Relaxed surfaces of ScZr4Sn5Ni3Co2 (C2)

Miller indices refer to the conventional cell with roughly a = 13.6 Å, b = 6.1 Å, c = 9.6 Å, beta = 135.0°. A slab's termination, or an adsorbate's site, needn't be the most stable one. Unless it was free, the lattice is the bulk crystal's, which may come from another functional.

A (11-2) slab (12 Co, 18 Ni, 6 Sc, 30 Sn and 24 Zr atoms), relaxed in r2SCAN with the first 30 atoms held:
90
Lattice="7.5246 0 0 -0.0134 21.7219 0 0 0 23.9256" pbc="T T F"
Zr 2.51 8.721 11.049
Zr 6.266 19.582 11.049
Zr 2.495 0.015 11.058
Zr 6.273 2.168 11.092
Zr 2.49 4.321 11.1
Sc 6.277 6.495 11.053
Zr 6.251 10.875 11.058
Zr 2.504 13.029 11.092
Zr 6.245 15.182 11.1
Sc 2.508 17.356 11.053
Ni 0.005 0.007 11.92
Ni 3.76 10.868 11.92
Ni 3.759 2.173 11.959
Ni 0.006 4.31 11.973
Co 3.727 6.517 11.978
Co 0.004 8.722 11.966
Ni 7.515 13.034 11.959
Ni 3.761 15.171 11.973
Co 7.482 17.378 11.978
Co 3.759 19.583 11.966
Sn 5.017 4.374 12.816
Sn 1.242 6.531 12.831
Sn 5.017 8.677 12.836
Sn 1.248 15.235 12.816
Sn 4.998 17.392 12.831
Sn 1.248 19.538 12.836
Sn 1.247 2.146 12.877
Sn 1.249 10.854 12.865
Sn 5.002 13.007 12.877
Sn 5.005 21.715 12.865
Zr 5.045 0.016 7.691
Sc 1.245 2.231 7.697
Zr 4.989 4.327 7.699
Zr 1.279 6.492 7.682
Zr 4.98 8.659 7.671
Zr 1.276 10.877 7.691
Sc 5.001 13.092 7.697
Zr 1.219 15.188 7.699
Zr 5.035 17.353 7.682
Zr 1.211 19.52 7.671
Ni 6.263 6.516 8.373
Ni 2.514 8.692 8.372
Ni 6.284 10.818 8.441
Ni 2.494 17.377 8.373
Ni 6.27 19.553 8.372
Ni 2.515 21.679 8.441
Co 6.216 2.163 8.499
Co 2.531 4.399 8.495
Co 2.447 13.024 8.499
Co 6.286 15.26 8.495
Sn 0.016 0.025 9.277
Sn 3.741 2.173 9.305
Sn 7.518 4.343 9.31
Sn 7.515 8.664 9.32
Sn 3.772 10.885 9.277
Sn 7.497 13.034 9.305
Sn 3.749 15.204 9.31
Sn 3.746 19.524 9.32
Sn 3.773 6.52 9.353
Sn 0.004 17.381 9.353
Zr 3.758 2.186 14.589
Zr 0.006 4.34 14.601
Zr 3.773 6.518 14.621
Zr -0.006 8.686 14.631
Sc 3.742 10.851 14.557
Zr 7.514 13.047 14.589
Zr 3.762 15.201 14.601
Zr 0.004 17.379 14.621
Zr 3.75 19.547 14.631
Sc 7.497 21.712 14.557
Ni 5.02 4.357 15.485
Ni 1.249 6.512 15.497
Ni 5.016 8.653 15.524
Ni 1.251 15.218 15.485
Ni 5.005 17.373 15.497
Ni 1.247 19.514 15.524
Co 5.005 0.002 15.617
Co 1.259 2.186 15.594
Co 1.236 10.863 15.617
Co 5.014 13.047 15.594
Sn 2.469 0.005 16.181
Sn 6.273 2.175 16.203
Sn 2.515 4.355 16.199
Sn 6.276 6.499 16.197
Sn 2.512 8.689 16.185
Sn 6.225 10.865 16.181
Sn 2.503 13.036 16.203
Sn 6.27 15.216 16.199
Sn 2.507 17.36 16.197
Sn 6.268 19.55 16.185

A (221) slab (12 Co, 18 Ni, 6 Sc, 30 Sn and 24 Zr atoms, net moment 1 μB), relaxed in r2SCAN with the first 30 atoms held:
90
Lattice="7.5246 0 0 -2.5183 17.7431 0 0 0 25.9286" pbc="T T F"
Ni 6.27 6.197 11.844
Sc 3.768 0.019 11.857
Sn 1.249 1.756 11.871
Ni 3.76 2.701 11.885
Zr 6.251 3.563 11.893
Sn 3.756 5.354 11.908
Zr 1.229 7.07 11.855
Sn -1.259 8.883 11.867
Co 1.253 9.753 11.912
Zr 3.759 10.67 11.911
Sn 1.235 12.39 11.852
Ni 3.748 13.308 11.88
Zr -1.263 14.175 11.875
Sn 3.74 15.985 11.893
Co -1.3 16.838 11.879
Sn 5.002 1.744 14.024
Zr 2.504 3.529 14.047
Sc 5.017 7.117 14.029
Sn 2.498 8.854 14.043
Ni -0.006 13.294 14.017
Zr 2.478 14.167 14.027
Sn -0.01 15.98 14.039
Zr 0.001 0.024 14.083
Ni -0.01 2.663 14.052
Sn -0.018 5.339 14.065
Co 2.467 6.192 14.051
Ni 5.009 9.798 14.058
Zr -0.025 10.661 14.065
Sn 5.005 12.452 14.08
Co 2.501 16.85 14.084
Sn 3.765 5.348 7.477
Sn -1.2 8.876 7.535
Sn 1.271 12.364 7.518
Sn 3.819 15.971 7.456
Sn 1.29 1.66 7.608
Co 3.61 2.729 7.567
Co 3.677 13.372 7.586
Sc 6.185 3.578 7.682
Ni 6.235 6.276 7.697
Zr 1.248 7.121 7.688
Ni 1.257 9.746 7.691
Zr 3.784 10.637 7.701
Zr -1.254 14.188 7.667
Ni -1.228 16.809 7.706
Zr 1.263 17.722 7.655
Co 4.941 9.775 9.648
Sn 5.011 1.784 9.73
Co -0.009 2.646 9.665
Zr 2.509 3.554 9.746
Sn -0.008 5.275 9.718
Ni 2.47 6.235 9.691
Zr 5.015 7.125 9.708
Sc -0.03 10.64 9.709
Sn 5.018 12.409 9.731
Ni -0.027 13.355 9.687
Zr 2.517 14.199 9.718
Ni 2.478 16.865 9.651
Zr 4.991 17.723 9.733
Sn 2.502 8.887 9.784
Sn 0.011 15.977 9.785
Sn 6.27 8.837 16.139
Sn 1.25 1.8 16.232
Ni 3.741 2.661 16.23
Zr 6.261 3.555 16.216
Sn 3.782 5.326 16.157
Ni 1.215 9.791 16.244
Zr 3.742 10.662 16.197
Sn 1.215 12.446 16.202
Sc -1.278 14.199 16.19
Sn 3.771 15.918 16.152
Ni -1.29 16.904 16.25
Zr 1.245 17.729 16.193
Co 6.264 6.221 16.309
Zr 1.243 7.1 16.251
Co 3.675 13.296 16.274
Sc 2.517 3.562 18.248
Ni 2.496 6.273 18.244
Zr 5.068 7.086 18.233
Ni 5.039 9.734 18.206
Ni 2.52 16.827 18.215
Zr 0.023 10.601 18.259
Sn 5.075 12.332 18.342
Zr 2.524 14.18 18.264
Zr -2.514 17.715 18.258
Sn 5.056 1.669 18.382
Co -0.119 2.693 18.356
Sn 0.076 5.281 18.414
Sn 2.578 8.884 18.44
Co -0.07 13.346 18.38
Sn 0.054 15.948 18.408

A (31-1) slab (12 Co, 18 Ni, 6 Sc, 30 Sn and 24 Zr atoms), relaxed in r2SCAN with the first 30 atoms held:
90
Lattice="11.4949 0 0 4.9194 14.2271 0 0 0 23.903" pbc="T T F"
Sn 7.383 1.381 11.047
Sn 9.843 8.495 11.047
Sn 3.283 2.881 11.076
Sn 10.663 4.285 11.064
Sn 6.578 5.691 11.051
Sn 2.458 7.09 11.062
Sn 5.743 9.995 11.076
Sn 13.123 11.399 11.064
Sn 9.037 12.804 11.051
Sn 4.917 14.203 11.062
Ni 2.476 0.507 11.943
Ni 9.849 1.894 11.947
Ni 5.761 3.287 11.928
Co 13.101 4.726 11.939
Ni 4.935 7.621 11.943
Ni 12.309 9.007 11.947
Ni 8.221 10.401 11.928
Co 15.56 11.839 11.939
Co 9.021 6.168 11.982
Co 11.481 13.282 11.982
Zr 4.913 0.964 12.835
Zr 0.818 2.346 12.84
Zr 8.194 3.756 12.817
Sc 4.125 5.218 12.816
Zr 7.373 8.078 12.835
Zr 3.278 9.46 12.84
Zr 10.654 10.87 12.817
Sc 6.585 12.331 12.816
Zr 11.492 6.668 12.856
Zr 13.952 13.782 12.856
Sn 4.942 0.938 7.722
Sn 0.82 2.357 7.692
Sn 8.21 3.803 7.705
Sn 4.085 5.217 7.72
Sn 11.468 6.642 7.734
Sn 7.402 8.052 7.722
Sn 3.279 9.47 7.692
Sn 10.669 10.916 7.705
Sn 6.544 12.331 7.72
Sn 13.928 13.756 7.734
Co 11.48 0.008 8.348
Co 6.553 5.689 8.295
Co 13.94 7.121 8.348
Co 9.013 12.803 8.295
Ni 7.398 1.443 8.402
Ni 3.282 2.836 8.412
Ni 10.681 4.244 8.384
Ni 9.858 8.556 8.402
Ni 5.742 9.95 8.412
Ni 13.141 11.358 8.384
Zr 2.465 0.49 9.318
Zr 9.857 1.901 9.3
Zr 5.747 3.317 9.298
Zr 13.116 4.728 9.298
Sc 9.024 6.154 9.31
Zr 4.924 7.604 9.318
Zr 12.317 9.015 9.3
Zr 8.206 10.431 9.298
Zr 15.575 11.842 9.298
Sc 11.483 13.267 9.31
Sn 5.714 3.346 14.545
Sn 8.174 10.459 14.545
Sn 2.483 0.457 14.59
Sn 9.876 1.917 14.631
Sn 1.651 4.729 14.576
Sn 9.003 6.15 14.622
Sn 4.942 7.571 14.59
Sn 12.336 9.031 14.631
Sn 4.111 11.842 14.576
Sn 11.463 13.264 14.622
Co 8.142 3.763 15.418
Co 10.602 10.877 15.418
Ni 4.921 0.97 15.488
Ni 0.864 2.342 15.456
Co 4.102 5.209 15.521
Ni 11.51 6.67 15.461
Ni 7.381 8.084 15.488
Ni 3.323 9.455 15.456
Co 6.562 12.322 15.521
Ni 13.97 13.783 15.461
Zr 7.37 1.482 16.186
Zr 3.334 2.912 16.243
Sc 10.645 4.27 16.206
Zr 6.493 5.642 16.24
Zr 2.531 7.033 16.215
Zr 9.83 8.596 16.186
Zr 5.794 10.025 16.243
Sc 13.105 11.384 16.206
Zr 8.953 12.755 16.24
Zr 4.991 14.146 16.215

A (20-1) slab (8 Co, 12 Ni, 4 Sc, 20 Sn and 16 Zr atoms, net moment 0.2 μB), relaxed in r2SCAN:
60
Lattice="6.1446 0 0 0 13.7425 0 0 0 28.7376" pbc="T T F"
Sn 0.048 6.863 7.56
Sc 3.04 6.813 7.662
Ni 1.504 8.883 8.348
Ni 4.602 2.16 8.395
Sn 3.019 4.127 8.836
Sn 6.119 10.979 8.791
Zr 6.121 4.115 9.007
Zr 3.026 10.951 9.05
Co 4.653 6.148 9.514
Co 1.452 12.973 9.553
Sn 0.048 1.333 10.235
Zr 3.099 1.411 10.317
Sn 3.111 8.191 10.294
Zr 0.03 8.251 10.304
Ni 1.534 3.437 10.942
Ni 4.565 10.305 10.939
Zr 3.096 5.48 11.646
Zr 0.027 12.33 11.634
Sn 0.015 5.523 11.673
Sn 3.092 12.406 11.659
Co 4.644 0.704 12.244
Co 1.58 7.559 12.293
Sn 3.079 2.72 13.017
Zr 6.143 2.746 13
Sn 0.003 9.575 13.023
Zr 3.058 9.61 13.006
Ni 4.594 4.781 13.679
Ni 1.517 11.657 13.664
Sc 3.08 0.016 14.366
Sn 6.142 0.011 14.356
Sc 0.008 6.867 14.372
Sn 3.07 6.873 14.381
Ni 1.522 2.103 15.058
Ni 4.589 8.969 15.074
Zr 3.071 4.137 15.737
Sn 0.006 4.164 15.721
Zr 6.131 11.016 15.732
Sn 3.075 11.051 15.714
Co 4.652 13.067 16.445
Co 1.572 6.18 16.493
Zr 0.024 1.404 17.092
Sn 3.087 1.361 17.064
Sn 0.02 8.22 17.078
Zr 3.099 8.296 17.104
Ni 4.607 3.446 17.796
Ni 1.493 10.321 17.799
Zr 0.027 5.472 18.42
Sn 0.039 12.435 18.443
Zr 3.102 12.375 18.434
Sn 3.12 5.55 18.502
Co 1.58 0.735 19.224
Co 4.524 7.654 19.185
Zr 3.049 2.769 19.731
Zr 6.098 9.675 19.688
Sn 6.091 2.757 19.901
Sn 3.047 9.647 19.946
Ni 1.529 4.724 20.343
Ni 4.577 11.743 20.39
Sc 6.113 0.07 21.075
Sn 3.12 0.021 21.178

A (100) slab (12 Co, 18 Ni, 6 Sc, 30 Sn and 24 Zr atoms), relaxed in r2SCAN with the first 30 atoms held:
90
Lattice="6.1446 0 0 0 19.4402 0 0 0 28.6311" pbc="T T F"
Ni 4.609 -0.002 12.356
Sc 3.042 4.858 12.356
Sn 6.128 4.858 12.356
Ni 4.609 9.718 12.356
Sc 3.042 14.578 12.356
Sn 6.128 14.578 12.356
Ni 1.516 2.889 13.349
Zr 0.006 7.792 13.291
Sn 3.077 7.756 13.337
Ni 1.516 12.609 13.349
Zr 0.006 17.512 13.291
Sn 3.077 17.476 13.337
Sn 0.002 0.944 14.331
Zr 3.079 0.99 14.291
Co 4.632 5.835 14.324
Sn 0.002 10.664 14.331
Zr 3.079 10.71 14.291
Co 4.632 15.555 14.324
Sn 3.074 3.911 15.236
Co 1.56 8.74 15.243
Sn 3.074 13.631 15.236
Co 1.56 18.46 15.243
Zr 0.007 3.865 15.276
Zr 0.007 13.585 15.276
Ni 4.589 1.966 16.218
Sn 0.005 6.819 16.23
Ni 4.589 11.686 16.218
Sn 0.005 16.539 16.23
Zr 3.078 6.784 16.276
Zr 3.078 16.504 16.276
Sc 0.05 0.024 7.638
Sn 3.194 0.077 7.576
Sc 0.05 9.744 7.638
Sn 3.194 9.797 7.576
Ni 1.461 4.805 7.72
Ni 1.461 14.525 7.72
Sn 6.054 2.887 8.447
Sn 6.054 12.607 8.447
Zr 2.989 2.973 8.604
Ni 4.59 7.875 8.585
Zr 2.989 12.694 8.604
Ni 4.59 17.595 8.585
Co 1.568 0.985 9.393
Sn 3.089 5.893 9.409
Co 1.568 10.705 9.393
Sn 3.089 15.613 9.409
Zr 6.129 5.813 9.521
Zr 6.129 15.534 9.521
Co 4.612 3.877 10.361
Sn 0.027 8.785 10.418
Co 4.612 13.597 10.361
Sn 0.027 18.505 10.418
Zr 3.072 8.759 10.451
Zr 3.072 18.479 10.451
Zr 0.01 1.952 11.4
Sn 3.077 1.965 11.412
Ni 1.506 6.832 11.355
Zr 0.01 11.672 11.4
Sn 3.077 11.685 11.412
Ni 1.506 16.552 11.355
Sn 3.069 -0.001 17.17
Ni 1.533 4.849 17.23
Sn 3.069 9.72 17.17
Sc 6.14 9.715 17.223
Ni 1.533 14.569 17.23
Sc 6.14 19.435 17.223
Sn 0.019 2.894 18.147
Zr 3.086 2.896 18.146
Sn 0.019 12.614 18.147
Zr 3.086 12.616 18.146
Ni 4.57 7.744 18.211
Ni 4.57 17.464 18.211
Zr 0.001 5.842 19.087
Zr 0.001 15.562 19.087
Co 1.533 0.972 19.2
Sn 3.1 5.744 19.24
Co 1.533 10.692 19.2
Sn 3.1 15.464 19.24
Zr 2.965 8.71 19.971
Zr 2.965 18.43 19.971
Co 4.612 3.778 20.107
Co 4.612 13.498 20.107
Sn 6.027 8.761 20.171
Sn 6.027 18.482 20.171
Zr 0.135 1.894 20.923
Ni 1.464 6.874 20.872
Zr 0.135 11.614 20.923
Ni 1.464 16.594 20.872
Sn 3.179 1.89 21.067
Sn 3.179 11.61 21.067

A (001) slab (8 Co, 12 Ni, 4 Sc, 20 Sn and 16 Zr atoms), relaxed in r2SCAN:
60
Lattice="6.1446 0 0 0 13.7376 0 0 0 28.7425" pbc="T T F"
Sn 6.046 13.648 7.569
Sc 2.996 13.719 7.667
Co 4.714 1.99 8.262
Co 1.596 9.019 8.338
Sn 6.121 4.124 8.812
Sn 3.212 11.007 8.826
Zr 3.081 4.03 9.013
Zr 0.136 10.916 9.02
Ni 1.548 13.02 9.602
Ni 4.574 6.084 9.676
Sn 6.087 8.147 10.164
Sn 3.058 1.337 10.272
Zr 6.122 1.352 10.31
Zr 3.024 8.298 10.292
Ni 1.557 3.414 10.92
Ni 4.627 10.29 10.936
Zr 6.104 5.465 11.621
Sn 3.028 5.499 11.669
Zr 3.069 12.335 11.652
Sn 6.142 12.352 11.689
Ni 4.577 0.664 12.291
Ni 1.504 7.548 12.257
Zr 3.075 2.724 13
Sn 6.14 2.719 13.033
Zr 0.016 9.586 12.972
Sn 3.084 9.589 13.029
Co 4.617 4.766 13.662
Co 1.563 11.629 13.678
Sc 3.053 6.859 14.363
Sn 6.121 6.854 14.354
Sn 3.049 13.725 14.386
Sc 6.125 13.72 14.377
Co 1.545 2.075 15.078
Co 4.635 8.95 15.063
Zr 0.002 4.118 15.74
Sn 3.068 4.123 15.707
Sn 0.011 10.99 15.711
Zr 3.088 10.993 15.768
Ni 1.505 6.178 16.45
Ni 4.577 13.031 16.484
Sn 6.1 1.342 17.071
Zr 3.032 1.376 17.119
Sn 3.069 8.227 17.052
Zr 6.142 8.244 17.089
Ni 4.629 3.428 17.82
Ni 1.555 10.289 17.804
Zr 3.049 5.489 18.43
Zr 6.096 12.281 18.448
Sn 6.131 5.505 18.468
Sn 3.015 12.433 18.577
Ni 1.503 0.757 19.064
Ni 4.621 7.559 19.138
Zr 0.01 2.811 19.727
Zr 3.21 9.665 19.721
Sn 3.049 2.718 19.928
Sn 0.141 9.573 19.915
Co 4.669 11.561 20.402
Co 1.642 4.851 20.48
Sc 6.067 6.861 21.074
Sn 2.974 6.932 21.17

A (10-1) slab (12 Co, 18 Ni, 6 Sc, 30 Sn and 24 Zr atoms), relaxed in r2SCAN with the first 36 atoms held:
90
Lattice="6.1446 0 0 0 19.4225 0 0 0 29.595" pbc="T T F"
Sn 0.002 2.881 12.329
Sn 0.002 12.592 12.329
Zr 3.079 2.921 12.375
Co 1.56 7.743 12.36
Zr 3.079 12.632 12.375
Co 1.56 17.454 12.36
Zr 0.006 5.792 13.309
Sn 3.077 5.838 13.345
Zr 0.006 15.503 13.309
Sn 3.077 15.549 13.345
Ni 4.589 0.994 13.352
Ni 4.589 10.705 13.352
Ni 1.516 3.863 14.274
Sn 0.005 8.731 14.281
Zr 3.078 8.777 14.316
Ni 1.516 13.575 14.274
Sn 0.005 18.442 14.281
Zr 3.078 18.488 14.316
Zr 0.007 1.937 15.251
Sn 3.074 1.976 15.297
Co 4.632 6.826 15.266
Zr 0.007 11.648 15.251
Sn 3.074 11.688 15.297
Co 4.632 16.537 15.266
Ni 1.537 0.002 16.243
Sc 3.042 4.857 16.243
Sn 6.128 4.857 16.243
Ni 1.537 9.713 16.243
Sc 3.042 14.569 16.243
Sn 6.128 14.569 16.243
Co 4.632 2.889 17.22
Sn 3.074 7.738 17.189
Zr 0.007 7.778 17.235
Co 4.632 12.6 17.22
Sn 3.074 17.45 17.189
Zr 0.007 17.489 17.235
Co 4.712 2.83 7.687
Co 4.712 12.542 7.687
Sn 0.152 0.901 8.424
Sn 0.152 10.612 8.424
Zr 3.25 1.1 8.607
Zr 3.25 10.811 8.607
Ni 1.493 5.808 8.674
Ni 1.493 15.519 8.674
Sn 3.088 3.953 9.399
Sn 3.088 13.665 9.399
Zr 0.006 3.864 9.525
Zr 0.006 13.575 9.525
Ni 4.658 8.827 9.556
Ni 4.658 18.538 9.556
Co 1.613 1.981 10.371
Sn 6.11 6.856 10.416
Co 1.613 11.693 10.371
Sn 6.11 16.567 10.416
Zr 3.064 6.797 10.487
Zr 3.064 16.508 10.487
Sn 3.037 0.007 11.427
Sc 6.127 0.023 11.399
Ni 4.599 4.861 11.384
Sn 3.037 9.718 11.427
Sc 6.127 9.734 11.399
Ni 4.599 14.573 11.384
Sn 0.007 0.985 18.169
Zr 3.079 0.963 18.159
Ni 1.536 5.867 18.244
Sn 0.007 10.696 18.169
Zr 3.079 10.674 18.159
Ni 1.536 15.578 18.244
Sn 3.049 3.88 19.087
Zr 6.136 3.895 19.144
Ni 4.603 8.703 19.145
Sn 3.049 13.591 19.087
Zr 6.136 13.607 19.144
Ni 4.603 18.414 19.145
Zr 3.081 6.81 20.068
Zr 3.081 16.522 20.068
Co 1.566 1.94 20.17
Sn 6.142 6.78 20.222
Co 1.566 11.651 20.17
Sn 6.142 16.492 20.222
Ni 4.611 4.766 20.973
Sc 0.007 9.703 20.984
Ni 4.611 14.477 20.973
Sc 0.007 19.414 20.984
Sn 3.094 9.679 21.085
Sn 3.094 19.39 21.085
Zr 3.176 2.759 21.888
Zr 3.176 12.47 21.888
Sn 0.064 2.919 22.064
Sn 0.064 12.63 22.064
